Relaxed surfaces of Rh5InAl4 (P4/mmm)

Miller indices refer to the conventional cell with roughly a = 3.0 Å, c = 15.9 Å. A slab's termination, or an adsorbate's site, needn't be the most stable one. Unless it was free, the lattice is the bulk crystal's, which may come from another functional.

A (001) slab (8 Al, 2 In and 10 Rh atoms), relaxed in r2SCAN:
20
Lattice="4.2022 0 0 0 4.2022 0 0 0 30.055" pbc="T T F"
In 2.101 0 7.451
Rh 0 0 9.125
Rh 2.101 2.101 9.125
Al 0 2.101 10.439
Al 2.101 0 10.536
Rh 0 0 12.065
Rh 2.101 2.101 12.065
Al 2.101 0 13.524
Al 0 2.101 13.509
Rh 0 0 15.027
Rh 2.101 2.101 15.027
Al 2.101 0 16.546
Al 0 2.101 16.531
Rh 0 0 17.99
Rh 2.101 2.101 17.99
Al 0 2.101 19.519
Al 2.101 0 19.616
Rh 0 0 20.93
Rh 2.101 2.101 20.93
In 0 2.101 22.604

A (001) slab (4 Al, 1 In and 5 Rh atoms), relaxed in r2SCAN with the first 4 atoms held:
10
Lattice="2.9714 0 0 0 2.9714 0 0 0 28.1546" pbc="T T F"
Al 1.486 1.486 11.621
Rh 0 0 13.127
Al 1.486 1.486 14.633
Rh 0 0 16.1
Rh 0 0 7.313
Al 1.486 1.486 8.59
Rh 0 0 10.179
Al 1.486 1.486 17.656
Rh 0 0 19.09
In 1.486 1.486 21.043
